Relaxed structures from a DFT study of the reaction Si-F + HCl → Si-Cl + HF of one molecule with one Si-F bond in fluorosilicate glass (SiOF) with 7% F (modelled as Si36F8O68)

They can include metastable forms, forms that only their symmetry keeps from distorting, and reference structures, such as a clean host or a free molecule. Many lattices were held, and may come from another functional. Learned potentials proposed many of the starting structures, and made any amorphous part.

A cell of the film with the gas or its products, at a minimum along the reaction's path (1 Cl, 8 F, 1 H, 68 O and 36 Si atoms), relaxed in r2SCAN+rVV10:
114
Lattice="11.5914 -0.0916 -0.1831 -0.0939 12.4355 0.1593 -0.1826 0.161 11.8605" pbc="T T T"
O 5.05 0.038 0.01
O 5.253 3.165 -0.001
O 10.177 3.28 -0.045
O 10.932 0.697 0.15
O 2.079 8.612 0.248
F 5.988 7.224 0.269
Si 0.856 7.544 0.265
Si 8.975 4.256 0.401
O 1.453 6.057 0.475
O 8.967 11.189 0.549
Si 10.534 11.56 0.563
Si 2.856 5.334 0.742
Si 7.507 10.564 0.748
O 7.714 3.371 0.857
O 7.606 9.013 1.219
Si 6.214 3.035 1.276
O 2.573 3.845 1.3
O 11.451 7.8 1.301
Si 5.579 0.087 1.545
O 9.517 5.128 1.639
Si 6.643 7.771 1.601
O 6.176 1.55 1.874
F 3.639 6.153 1.852
O 6.643 11.398 1.85
O 11.133 11.192 2.009
O 7.436 6.561 2.306
F 5.74 4.051 2.391
F 0.943 2.259 2.527
H 10.664 1.693 2.643
O 5.475 8.236 2.614
Cl 9.386 1.545 2.7
Si 2.218 3.2 2.725
O 4.254 12.287 2.731
Si 8.81 5.931 2.86
Si 11.256 7.689 2.906
O 3.442 2.289 3.222
O 9.786 7.139 3.272
Si 10.789 10.659 3.491
O 11.328 9.141 3.586
O 0.77 6.77 3.705
Si 3.765 0.8 3.757
O 1.837 4.342 3.772
O 9.205 10.816 3.824
O 8.589 4.972 4.149
Si 5.304 7.918 4.185
O 2.393 0.193 4.311
F 5.321 6.361 4.455
Si 0.948 5.419 4.572
O 11.117 4.654 4.727
O 3.909 8.497 4.728
O -0.033 11.601 4.806
O 6.885 11.766 4.803
O 4.868 0.845 4.938
O 6.55 8.591 4.966
Si 8.421 11.363 5.14
Si 9.617 4.411 5.283
Si 1.437 11.685 5.444
O 9.383 2.839 5.531
O 2.076 10.207 5.502
O 9.289 0.174 5.63
Si 5.59 12.036 5.736
O 4.626 10.746 5.85
O 1.732 5.784 5.929
Si 3.51 9.576 5.862
O 8.336 10.134 6.2
Si 7.447 8.796 6.285
Si 9.629 1.525 6.431
O 8.399 7.527 6.45
O 9.427 5.17 6.698
O 11.168 1.523 6.929
O 1.4 12.294 6.934
O 2.976 3.801 7.206
O 6.082 12.394 7.231
O 3.411 8.856 7.296
Si 2.206 5.212 7.35
Si 8.961 6.473 7.524
F 6.489 8.918 7.543
O 8.647 1.563 7.699
O 4.337 1.605 7.833
Si 0.748 0.797 7.865
O 3.124 6.329 8.072
Si 3.197 2.632 8.316
F 0.92 4.949 8.253
O 10.192 7.132 8.313
O 1.096 7.956 8.293
Si 5.464 0.59 8.372
Si 2.716 7.876 8.366
O 1.831 1.803 8.506
O 7.777 6.136 8.573
O 10.939 9.632 8.94
Si 11.322 8.049 8.963
Si 8.014 2.021 9.085
O 7.906 3.617 9.129
O 0.011 12.294 9.179
O 6.553 1.371 9.269
O 4.731 11.876 9.478
O 3.681 3.35 9.675
Si 7.414 5.044 9.694
O 3.185 8.299 9.848
O 5.818 4.991 9.946
F 11.386 2.381 9.994
Si 0.128 10.887 9.953
O 1.693 10.47 10.087
O 8.935 1.52 10.31
Si 4.553 4.277 10.659
O -0.086 7.725 10.704
Si 2.689 9.452 10.872
O 8.269 5.361 11.045
Si 5.002 11.399 10.996
Si 10.262 2.049 11.057
O 6.513 10.838 11.199
O 3.572 5.407 11.275
O 11.09 10.893 11.253
O 3.968 10.239 11.418

A cell of the film with the gas or its products, at a minimum along the reaction's path (1 Cl, 8 F, 1 H, 68 O and 36 Si atoms), relaxed in r2SCAN+rVV10:
114
Lattice="11.5914 -0.0916 -0.1831 -0.0939 12.4355 0.1593 -0.1826 0.161 11.8605" pbc="T T T"
O 4.983 0.097 0.054
O 10.838 0.741 0.165
F 5.957 7.263 0.307
Si 0.811 7.516 0.293
O 2.029 8.588 0.291
Si 8.883 4.251 0.454
O 1.405 6.027 0.495
F 2.011 0.659 0.594
O 8.847 11.286 0.605
Si 10.421 11.594 0.583
H 1.1 0.89 0.662
Si 2.81 5.324 0.823
Si 7.404 10.609 0.805
O 7.756 3.313 1.125
Si 6.188 3.052 1.335
O 11.415 7.782 1.33
O 7.556 9.062 1.272
O 2.529 3.851 1.421
Si 5.465 0.122 1.601
O 9.514 5.181 1.608
Si 6.614 7.798 1.642
F 3.559 6.204 1.909
O 6.532 11.431 1.907
O 6.045 1.586 1.953
O 11.052 11.28 2.025
O 7.434 6.593 2.323
F 5.615 4.113 2.359
O 5.449 8.237 2.667
Cl 0.361 2.301 2.824
O 4.153 12.3 2.788
Si 2.142 3.28 2.878
Si 8.815 5.957 2.854
Si 11.24 7.73 2.937
O 9.786 7.149 3.309
O 3.319 2.297 3.354
Si 10.712 10.713 3.496
O 11.253 9.203 3.563
Si 3.669 0.797 3.826
O 0.794 6.895 3.79
O 9.12 10.892 3.785
O 1.948 4.515 3.885
O 8.609 4.976 4.126
Si 5.26 7.913 4.234
O 2.33 0.144 4.399
F 5.298 6.355 4.499
Si 0.989 5.548 4.662
O 11.149 4.784 4.786
O 3.849 8.474 4.753
O -0.117 11.602 4.85
O 6.795 11.736 4.846
O 4.793 0.84 4.991
O 6.489 8.596 5.035
Si 8.348 11.376 5.134
Si 9.645 4.444 5.266
O 9.488 2.845 5.395
Si 1.351 11.637 5.501
O 9.21 0.217 5.574
O 1.976 10.15 5.553
Si 5.499 12.016 5.773
Si 3.431 9.546 5.888
O 4.521 10.737 5.864
O 1.73 5.895 6.05
O 8.344 10.127 6.174
Si 7.432 8.806 6.32
Si 9.585 1.563 6.368
O 8.358 7.516 6.49
O 9.36 5.135 6.707
O 11.076 1.494 6.991
O 1.291 12.225 6.999
O 2.93 3.828 7.284
O 3.382 8.823 7.324
O 5.992 12.347 7.273
Si 2.173 5.244 7.449
O 8.498 1.726 7.54
Si 8.931 6.448 7.548
F 6.516 8.981 7.603
Si 0.675 0.775 7.907
O 4.329 1.65 7.901
O 3.087 6.331 8.219
F 0.864 4.963 8.314
O 10.18 7.109 8.313
Si 5.417 0.581 8.417
Si 3.145 2.635 8.374
Si 2.689 7.893 8.437
O 1.071 7.982 8.353
O 1.785 1.782 8.495
O 7.774 6.122 8.629
Si 7.981 2.032 9.016
Si 11.28 8.045 8.996
O 10.872 9.625 8.981
O 7.802 3.607 9.203
O 6.578 1.294 9.285
O -0.062 12.309 9.251
O 4.642 11.903 9.534
Si 7.294 5.042 9.718
O 3.582 3.329 9.764
O 5.682 5.031 9.847
O 3.167 8.366 9.899
Si 0.041 10.888 10.003
O 9.056 1.505 10.102
O 1.599 10.476 10.166
F -0.078 2.529 10.312
Si 4.51 4.279 10.678
O -0.144 7.71 10.737
Si 2.624 9.481 10.939
Si 10.248 2.088 11.005
O 8.023 5.316 11.149
Si 4.907 11.444 11.058
O 6.415 10.864 11.254
O 10.95 10.902 11.282
O 3.556 5.374 11.38
O 3.873 10.296 11.507
O 9.862 3.456 11.74
O 5.215 3.358 11.807

A cell of the film after the reaction, with the volatile product taken out (1 Cl, 7 F, 68 O and 36 Si atoms), relaxed in r2SCAN+rVV10:
112
Lattice="11.5914 -0.0916 -0.1831 -0.0939 12.4355 0.1593 -0.1826 0.161 11.8605" pbc="T T T"
O 5.012 0.096 0.031
O 5.387 3.232 -0.04
O 10.513 0.771 0.32
Si 0.797 7.525 0.314
O 2.008 8.607 0.301
Si 8.902 4.293 0.404
F 5.852 7.156 0.353
O 1.397 6.043 0.539
O 8.864 11.071 0.604
Si 10.379 11.599 0.619
Si 2.805 5.329 0.829
Si 7.382 10.517 0.799
O 7.786 3.329 1.059
Si 6.228 3.058 1.316
O 11.398 7.813 1.342
O 7.455 8.973 1.272
O 2.543 3.842 1.4
Si 5.514 0.121 1.574
O 9.521 5.205 1.581
Si 6.533 7.711 1.668
O 6.119 1.576 1.91
F 3.567 6.181 1.928
O 6.547 11.4 1.887
O 11.059 11.251 2.033
O 7.395 6.529 2.335
F 5.676 4.084 2.386
O 5.392 8.155 2.713
O 4.18 12.334 2.743
Cl 0.4 2.258 2.762
Si 8.808 5.948 2.84
Si 2.147 3.275 2.858
Si 11.218 7.738 2.948
O 3.337 2.307 3.343
O 9.757 7.158 3.298
Si 10.708 10.711 3.507
O 11.237 9.196 3.605
Si 3.683 0.801 3.798
O 0.78 6.898 3.781
O 9.116 10.898 3.792
O 1.942 4.515 3.856
O 8.624 4.963 4.109
O 2.338 0.11 4.307
Si 5.233 7.877 4.29
Si 0.997 5.551 4.646
F 5.272 6.328 4.602
O 11.163 4.788 4.785
O 3.829 8.458 4.807
O 6.792 11.744 4.839
O -0.119 11.613 4.853
O 4.78 0.832 4.986
O 6.474 8.583 5.05
Si 8.342 11.381 5.137
O 9.511 2.841 5.348
Si 9.658 4.441 5.252
Si 1.363 11.66 5.467
O 9.21 0.214 5.588
O 1.973 10.169 5.572
Si 5.498 12.018 5.773
Si 3.422 9.557 5.918
O 4.527 10.735 5.875
O 1.759 5.895 6.023
O 8.329 10.131 6.176
Si 9.586 1.579 6.348
Si 7.434 8.799 6.322
O 8.381 7.521 6.469
O 9.368 5.131 6.695
O 1.347 12.323 6.932
O 11.072 1.524 6.988
O 2.969 3.845 7.283
O 6.002 12.363 7.264
Si 2.188 5.251 7.429
O 3.362 8.861 7.366
O 8.47 1.801 7.482
Si 8.934 6.447 7.532
F 6.533 8.958 7.617
Si 0.695 0.81 7.87
O 4.365 1.672 7.939
O 3.075 6.35 8.213
F 0.869 4.955 8.274
O 10.167 7.111 8.326
Si 5.456 0.588 8.425
Si 3.166 2.655 8.38
O 1.051 7.999 8.378
O 1.793 1.816 8.488
Si 2.67 7.905 8.457
O 7.755 6.124 8.59
Si 8.016 2.06 8.988
Si 11.259 8.049 9.024
O 10.845 9.628 9.041
O 7.759 3.617 9.221
O -0.032 12.293 9.169
O 6.647 1.258 9.29
O 4.667 11.9 9.523
Si 7.278 5.07 9.705
O 3.58 3.349 9.778
O 5.667 5.071 9.853
O 3.155 8.355 9.924
O 9.182 1.572 9.984
Si 0.044 10.919 9.998
O 1.597 10.479 10.157
F 0.088 2.342 10.585
Si 4.502 4.311 10.686
O -0.156 7.691 10.757
Si 2.609 9.485 10.945
Si 4.917 11.43 11.044
Si 10.258 2.081 11.068
O 8.022 5.374 11.123
O 6.405 10.812 11.244
O 11.004 11.055 11.279
O 3.533 5.402 11.373
O 3.852 10.315 11.508
O 9.885 3.529 11.653

A cell of the film after the reaction, with the volatile product taken out (1 Cl, 7 F, 68 O and 36 Si atoms), relaxed in r2SCAN+rVV10:
112
Lattice="11.5914 -0.0916 -0.1831 -0.0939 12.4355 0.1593 -0.1826 0.161 11.8605" pbc="T T T"
O 5.381 3.225 -0.02
O 4.992 0.097 0.063
O 10.578 0.767 0.322
Si 0.791 7.518 0.333
O 1.998 8.604 0.316
Si 8.892 4.289 0.431
F 5.866 7.183 0.366
O 1.399 6.038 0.552
O 8.852 11.121 0.624
Si 10.384 11.599 0.634
Si 2.815 5.342 0.849
Si 7.379 10.539 0.822
O 7.772 3.334 1.092
Si 6.213 3.061 1.342
O 7.472 8.993 1.292
O 2.571 3.862 1.444
O 11.397 7.798 1.368
Si 5.499 0.125 1.604
O 9.513 5.204 1.604
Si 6.545 7.732 1.684
O 6.102 1.581 1.939
F 3.571 6.22 1.932
O 6.537 11.407 1.915
O 11.054 11.24 2.05
F 5.656 4.094 2.402
O 7.395 6.543 2.354
O 5.403 8.181 2.727
Cl 0.418 2.266 2.772
O 4.169 12.336 2.778
Si 2.162 3.287 2.895
Si 8.801 5.947 2.864
Si 11.216 7.729 2.973
O 9.755 7.151 3.327
O 3.348 2.316 3.382
Si 10.706 10.704 3.525
O 11.236 9.19 3.626
Si 3.684 0.807 3.836
O 0.773 6.888 3.813
O 9.115 10.89 3.814
O 1.95 4.517 3.903
O 8.61 4.958 4.129
Si 5.234 7.884 4.299
O 2.337 0.129 4.356
F 5.272 6.33 4.59
Si 0.982 5.542 4.68
O 11.149 4.764 4.791
O 3.826 8.456 4.817
O -0.118 11.612 4.865
O 6.793 11.737 4.869
O 4.789 0.831 5.016
O 6.468 8.582 5.076
Si 8.344 11.372 5.162
Si 9.644 4.431 5.27
O 9.485 2.832 5.381
Si 1.357 11.659 5.494
O 9.213 0.204 5.613
O 1.972 10.169 5.583
Si 5.499 12.011 5.801
Si 3.418 9.553 5.931
O 4.524 10.729 5.893
O 1.715 5.89 6.071
O 8.331 10.121 6.199
Si 7.431 8.793 6.346
Si 9.578 1.569 6.378
O 8.375 7.512 6.488
O 9.367 5.126 6.712
O 11.068 1.523 7.01
O 1.325 12.299 6.968
O 2.943 3.839 7.309
O 5.993 12.351 7.296
O 3.355 8.852 7.377
O 8.469 1.768 7.522
Si 2.169 5.247 7.47
Si 8.931 6.44 7.552
F 6.533 8.952 7.644
Si 0.68 0.8 7.9
O 4.347 1.666 7.946
O 3.073 6.345 8.236
F 0.865 4.955 8.34
O 10.165 7.102 8.344
Si 5.435 0.587 8.447
Si 3.151 2.647 8.401
O 1.049 7.99 8.403
O 1.785 1.8 8.517
Si 2.668 7.901 8.476
O 7.751 6.117 8.609
Si 7.999 2.049 9.02
Si 11.254 8.039 9.045
O 10.839 9.618 9.053
O 7.77 3.613 9.234
O -0.055 12.29 9.201
O 6.614 1.273 9.313
O 4.646 11.905 9.552
Si 7.278 5.06 9.723
O 3.574 3.34 9.797
O 5.667 5.054 9.867
O 3.154 8.359 9.94
O 9.135 1.548 10.043
Si 0.031 10.908 10.017
O 1.588 10.478 10.175
F 0.037 2.381 10.527
Si 4.499 4.302 10.703
O -0.169 7.685 10.78
Si 2.601 9.485 10.963
Si 10.246 2.079 11.079
O 8.017 5.365 11.143
Si 4.902 11.434 11.072
O 6.394 10.825 11.271
O 10.987 11.021 11.3
O 3.537 5.401 11.391
O 3.841 10.315 11.532
O 9.872 3.516 11.689

A cell of the film after the gas was taken out (8 F, 68 O and 36 Si atoms), relaxed in r2SCAN+rVV10:
112
Lattice="11.5914 -0.0916 -0.1831 -0.0939 12.4355 0.1593 -0.1826 0.161 11.8605" pbc="T T T"
O 5.05 0.042 -0.002
F 5.92 7.169 0.299
Si 0.859 7.525 0.275
O 2.07 8.607 0.272
O 10.63 0.781 0.368
Si 8.955 4.249 0.395
O 1.462 6.045 0.505
O 8.93 11.103 0.593
Si 10.456 11.605 0.618
Si 2.866 5.32 0.781
Si 7.458 10.511 0.768
O 7.838 3.236 0.97
O 7.544 8.962 1.229
Si 6.28 3.008 1.279
O 2.597 3.809 1.274
O 11.436 7.807 1.287
Si 5.552 0.072 1.542
O 9.53 5.135 1.61
Si 6.596 7.716 1.619
O 6.147 1.531 1.877
F 3.612 6.118 1.931
O 6.595 11.362 1.857
O 11.13 11.196 2.018
O 7.427 6.522 2.303
F 0.924 2.216 2.443
F 5.794 4.048 2.366
Si 2.171 3.161 2.683
O 5.447 8.174 2.652
O 4.221 12.28 2.716
Si 8.823 5.93 2.838
Si 11.258 7.703 2.894
O 3.399 2.282 3.236
O 9.791 7.142 3.251
Si 10.768 10.666 3.492
O 11.297 9.148 3.587
Si 3.727 0.787 3.744
O 1.753 4.327 3.692
O 0.809 6.818 3.679
O 9.176 10.862 3.777
O 8.623 4.981 4.133
Si 5.298 7.884 4.229
O 2.357 0.15 4.264
Si 0.999 5.463 4.54
F 5.33 6.332 4.526
O 11.157 4.813 4.813
O 3.903 8.464 4.766
O -0.068 11.578 4.837
O 6.852 11.757 4.798
O 4.819 0.828 4.937
O 6.547 8.58 4.985
Si 8.397 11.376 5.109
Si 9.658 4.446 5.27
O 9.522 2.844 5.36
Si 1.422 11.66 5.426
O 2.058 10.181 5.493
O 9.268 0.211 5.554
Si 5.56 12.032 5.733
O 1.905 5.783 5.835
Si 3.494 9.565 5.873
O 4.605 10.737 5.851
O 8.361 10.135 6.161
Si 9.652 1.563 6.332
Si 7.467 8.8 6.286
O 8.405 7.52 6.464
O 9.372 5.124 6.716
O 11.161 1.513 6.915
O 1.425 12.297 6.903
O 3.049 3.821 7.246
O 6.071 12.397 7.217
Si 2.251 5.221 7.297
O 3.398 8.874 7.321
O 8.588 1.741 7.519
Si 8.956 6.454 7.536
F 6.53 8.955 7.557
Si 0.765 0.797 7.827
O 4.437 1.676 7.94
F 0.884 4.952 8.073
O 3.085 6.35 8.095
O 10.191 7.123 8.316
O 1.066 8.009 8.289
Si 5.533 0.589 8.399
Si 3.225 2.649 8.361
Si 2.683 7.897 8.38
O 1.857 1.804 8.454
O 7.787 6.129 8.602
Si 8.102 2.038 9.007
Si 11.302 8.058 8.984
O 10.889 9.636 9.027
O 0.023 12.29 9.126
O 7.86 3.605 9.201
O 6.716 1.253 9.279
O 4.754 11.878 9.477
Si 7.345 5.043 9.7
O 3.605 3.356 9.761
O 5.735 5.018 9.834
O 3.148 8.311 9.864
O 9.227 1.55 10.05
Si 0.098 10.927 9.973
O 1.65 10.479 10.131
F 0.145 2.321 10.561
Si 4.549 4.297 10.667
O -0.072 7.688 10.707
Si 2.66 9.461 10.893
Si 4.992 11.393 10.995
Si 10.338 2.07 11.095
O 8.085 5.348 11.121
O 6.489 10.802 11.208
O 3.615 5.432 11.338
O 11.063 11.082 11.253
O 3.941 10.252 11.423
O 9.983 3.53 11.664
O 5.22 3.368 11.812

A cell of the film with the gas or its products, at a minimum along the reaction's path (1 Cl, 8 F, 1 H, 68 O and 36 Si atoms), relaxed in r2SCAN+rVV10:
114
Lattice="11.9523 0.2526 0.0195 0.2552 12.1574 0.1109 0.0205 0.1107 12.0461" pbc="T T T"
Si 3.578 1.267 0.096
O 8.917 10.175 0.18
F 4.35 6.938 0.36
O 1.066 8.77 0.63
O 7.915 6.323 0.95
Si 7.472 10.104 0.913
O 9.361 1.1 1.012
O 3.882 10.456 1.025
O 10.556 8.258 1.09
O 3.39 0.804 1.656
O 7.41 8.737 1.756
Si 11.915 8.8 1.81
O 7.262 11.319 1.958
Si 3.399 11.415 2.245
Si 7.601 7.221 2.257
O 11.509 10.221 2.476
Si 9.812 1.113 2.557
O 1.86 11.159 2.619
O 11.358 0.676 2.67
O 0.602 7.574 2.902
O 6.213 6.761 2.956
O 9.598 2.572 3.208
Si 0.353 11.187 3.173
H 2.631 1.899 3.339
F 3.408 4.492 3.397
O 8.784 7.124 3.353
Si 7.702 11.575 3.489
O 9.171 12.222 3.52
O 4.266 11.112 3.563
F 6.398 0.42 4
O 4.436 8.532 3.989
Si 5.485 7.326 4.286
O 7.721 10.212 4.346
Cl 1.91 1.806 4.402
O 11.063 6.266 4.379
Si 0.229 7.167 4.419
O 8.978 4.756 4.46
Si 9.46 6.277 4.546
Si 9.105 3.17 4.618
Si 4.252 9.982 4.708
Si 4.04 4.646 4.837
O 12.18 11.231 4.791
O 7.629 2.633 5.003
O 5.121 3.471 5.021
O 4.719 6.098 4.974
O 1.508 6.606 5.22
O 11.564 8.692 5.215
O 6.616 7.966 5.269
Si 6.921 9.53 5.585
O 2.892 10 5.559
O 5.483 10.263 5.724
O 10.114 2.749 5.803
Si 6.454 3.27 5.892
Si 11.693 10.152 5.89
O 2.91 4.549 5.981
O 9.112 6.927 5.98
F 6.926 4.704 6.406
Si 1.846 5.645 6.475
O 10.253 10.558 6.496
O 0.041 1.076 6.893
O 7.762 9.72 6.927
O 0.54 4.93 7.072
O 0.817 9.846 7.086
Si 2.39 10.247 7.072
Si 10.617 2.142 7.202
O 6.179 2.379 7.195
O 2.517 11.815 7.466
F 2.478 6.543 7.614
Si 9.216 7.001 7.581
Si 9.225 9.926 7.577
Si 1.339 0.878 7.838
F 2.219 2.191 7.822
O 9.51 1.184 7.876
O 9.747 8.463 8.036
O 3.268 9.356 8.089
O 10.95 3.356 8.227
O 10.195 5.874 8.155
F 7.776 6.791 8.195
Si 11.445 4.885 8.279
Si 6.566 2.308 8.751
O 9.075 10.928 8.826
Si 8.723 0.349 9.027
O 7.167 0.829 9.053
O 7.743 3.38 9.147
O 0.775 0.644 9.321
O 5.265 2.705 9.636
F 0.192 4.868 9.654
Si 3.3 8.98 9.659
O 4.035 7.56 9.9
O 1.754 8.977 10.15
O 9.376 0.581 10.478
O 4.105 10.129 10.462
O 8.515 5.45 10.631
Si 8.103 3.902 10.651
O 4.682 5.107 10.704
Si 0.826 0.597 10.927
O 6.459 7.096 10.9
O 11.161 9.612 10.91
Si 5.214 3.606 10.996
Si 4.896 6.692 10.951
O 8.987 7.96 11.061
O 9.347 3.094 11.257
Si 0.783 9.614 11.262
O 4.565 0.289 11.412
O 2.147 1.35 11.445
Si 7.963 6.751 11.398
O 6.748 3.698 11.548
O 1.066 11.196 11.464
Si 9.905 1.621 11.589
O 11.515 1.626 11.569
Si 4.792 10.834 11.727
Si 9.917 9.057 11.802
O 6.297 10.274 11.879
O 4.251 2.848 12.05

A cell of the film with the gas or its products, at a minimum along the reaction's path (1 Cl, 8 F, 1 H, 68 O and 36 Si atoms), relaxed in r2SCAN+rVV10:
114
Lattice="11.9523 0.2526 0.0195 0.2552 12.1574 0.1109 0.0205 0.1107 12.0461" pbc="T T T"
O 4.214 2.707 0.075
Si 3.548 1.24 0.183
O 8.799 10.168 0.206
F 4.336 6.903 0.415
O 0.974 8.807 0.67
O 9.32 1.043 1.021
O 7.822 6.301 0.958
Si 7.369 10.064 0.966
O 10.464 8.288 1.136
O 3.769 10.443 1.094
O 3.395 0.788 1.739
O 7.357 8.702 1.818
Si 11.826 8.831 1.849
O 7.145 11.283 2.003
Si 7.511 7.168 2.283
Si 3.332 11.422 2.323
H 5.732 3.725 2.407
F 6.66 3.706 2.543
O 11.435 10.254 2.522
Si 9.709 1.099 2.582
O 1.781 11.236 2.703
O 11.265 0.706 2.77
Cl 3.462 4.352 2.801
O 0.514 7.596 2.931
O 6.106 6.734 2.967
O 9.453 2.564 3.197
Si 0.269 11.212 3.238
O 8.687 7.031 3.38
Si 7.599 11.552 3.528
O 9.07 12.198 3.534
O 4.178 11.058 3.639
F 6.302 0.4 4.045
O 4.33 8.466 4.046
Si 5.397 7.27 4.315
O 10.993 6.263 4.4
O 7.621 10.192 4.394
Si 12.095 7.431 4.465
Si 9.028 3.113 4.647
O 8.945 4.705 4.585
Si 9.389 6.235 4.588
Si 4.003 4.558 4.749
Si 4.158 9.914 4.768
O 12.11 11.232 4.855
O 4.643 6.018 4.994
O 7.579 2.572 5.111
O 5.047 3.385 5.078
O 1.43 6.631 5.244
O 11.476 8.696 5.247
O 6.536 7.913 5.287
Si 6.837 9.476 5.622
O 2.796 9.937 5.616
O 2.719 4.414 5.714
O 10.093 2.61 5.753
O 5.39 10.186 5.786
Si 11.609 10.147 5.941
Si 6.384 3.22 5.953
O 9.048 6.927 6.007
F 6.821 4.671 6.449
Si 1.787 5.544 6.383
O 10.163 10.543 6.539
O 11.93 1.232 6.956
O 0.482 4.87 7.023
O 7.686 9.653 6.962
O 0.725 9.824 7.145
Si 2.304 10.196 7.13
Si 10.554 2.062 7.188
O 6.092 2.337 7.256
F 2.582 6.294 7.527
O 2.463 11.762 7.519
Si 9.171 6.973 7.608
Si 9.143 9.889 7.615
F 2.182 2.164 7.693
Si 1.304 0.857 7.847
O 9.43 1.135 7.882
O 9.691 8.435 8.075
O 3.173 9.295 8.146
O 10.869 3.311 8.176
Si 11.397 4.827 8.24
O 10.169 5.848 8.152
F 7.739 6.739 8.233
Si 6.504 2.277 8.804
O 8.983 10.89 8.863
Si 8.664 0.314 9.056
O 7.114 0.806 9.12
O 7.679 3.359 9.177
O 0.814 0.741 9.365
F 0.173 4.772 9.606
O 5.202 2.668 9.691
Si 3.201 8.94 9.721
O 3.938 7.523 9.968
O 1.648 8.936 10.193
O 9.363 0.549 10.486
O 3.988 10.097 10.53
Si 8.054 3.886 10.677
O 8.48 5.432 10.654
O 4.6 5.073 10.755
O 6.397 7.053 10.886
O 11.064 9.629 10.95
Si 0.799 0.619 10.966
Si 5.163 3.581 11.039
Si 4.835 6.657 10.989
O 8.915 7.948 11.094
O 9.287 3.06 11.279
Si 0.69 9.622 11.288
Si 7.899 6.728 11.41
O 1.001 11.202 11.438
O 4.499 0.249 11.468
O 2.103 1.341 11.561
Si 9.862 1.594 11.607
O 11.472 1.632 11.594
O 6.698 3.7 11.571
Si 9.821 9.065 11.837
Si 4.685 10.795 11.796
O 6.177 10.198 11.949

A cell of the film after the reaction, with the volatile product taken out (1 Cl, 7 F, 68 O and 36 Si atoms), relaxed in r2SCAN+rVV10:
112
Lattice="11.9523 0.2526 0.0195 0.2552 12.1574 0.1109 0.0205 0.1107 12.0461" pbc="T T T"
O 4.174 2.714 0.043
Si 3.523 1.246 0.164
O 8.817 10.152 0.207
F 4.302 6.909 0.421
O 0.988 8.777 0.671
O 9.323 1.035 1.028
O 7.868 6.28 0.986
Si 7.381 10.061 0.957
O 10.477 8.27 1.145
O 3.788 10.447 1.096
O 3.365 0.796 1.721
O 7.35 8.69 1.796
Si 11.842 8.812 1.854
O 7.17 11.27 2.009
Si 7.538 7.172 2.293
Si 3.337 11.429 2.317
O 11.447 10.239 2.517
Si 9.725 1.082 2.585
O 1.791 11.214 2.703
O 11.281 0.694 2.767
Cl 3.242 4.387 2.856
O 0.53 7.585 2.944
O 6.143 6.704 2.973
O 9.456 2.547 3.201
Si 0.28 11.196 3.236
O 8.711 7.072 3.398
Si 7.629 11.519 3.535
O 9.097 12.174 3.542
O 4.188 11.084 3.637
O 4.371 8.487 3.998
F 6.339 0.362 4.072
Si 5.399 7.263 4.297
O 11.007 6.249 4.41
O 7.653 10.149 4.384
O 8.94 4.716 4.531
Si 0.157 7.166 4.457
Si 9.021 3.124 4.64
Si 9.404 6.242 4.593
Si 3.947 4.574 4.732
Si 4.182 9.921 4.747
O 12.116 11.218 4.852
O 7.544 2.616 5.047
O 5.031 3.416 5.016
O 4.602 6.035 4.957
O 11.472 8.683 5.248
O 1.438 6.628 5.27
O 6.532 7.89 5.291
Si 6.851 9.451 5.614
O 2.823 9.914 5.602
O 10.054 2.636 5.777
O 2.749 4.432 5.81
O 5.415 10.186 5.765
Si 6.353 3.257 5.91
Si 11.618 10.134 5.941
O 9.062 6.898 6.026
F 6.8 4.707 6.4
Si 1.794 5.566 6.434
O 10.177 10.538 6.548
O 11.923 1.248 6.938
O 7.698 9.629 6.953
O 0.483 4.892 7.066
O 0.746 9.806 7.133
Si 2.323 10.19 7.111
Si 10.548 2.072 7.197
O 6.081 2.382 7.224
O 2.462 11.767 7.469
F 2.555 6.352 7.577
Si 9.176 6.968 7.628
Si 9.148 9.883 7.615
F 2.167 2.156 7.73
Si 1.293 0.842 7.833
O 9.434 1.136 7.891
O 9.7 8.432 8.082
O 3.193 9.312 8.145
O 10.875 3.312 8.191
O 10.166 5.846 8.194
F 7.739 6.743 8.246
Si 11.398 4.829 8.275
Si 6.488 2.297 8.774
O 8.964 10.892 8.853
Si 8.637 0.316 9.044
O 7.087 0.814 9.066
O 7.675 3.359 9.172
O 0.791 0.665 9.343
F 0.167 4.759 9.647
O 5.194 2.688 9.671
Si 3.218 8.947 9.718
O 3.966 7.537 9.966
O 1.665 8.93 10.191
O 9.298 0.544 10.493
O 3.995 10.107 10.531
Si 8.04 3.872 10.679
O 8.46 5.418 10.663
O 4.616 5.085 10.754
Si 0.785 0.587 10.948
O 6.402 7.064 10.946
Si 5.151 3.582 11.034
Si 4.837 6.667 11.007
O 11.077 9.604 10.951
O 8.929 7.928 11.104
O 9.276 3.052 11.285
Si 0.703 9.598 11.292
Si 7.908 6.716 11.436
O 4.494 0.261 11.463
O 2.084 1.328 11.526
O 1.001 11.179 11.459
Si 9.842 1.578 11.602
O 11.45 1.601 11.559
O 6.688 3.671 11.579
Si 9.836 9.045 11.844
Si 4.695 10.808 11.793
O 6.192 10.222 11.94
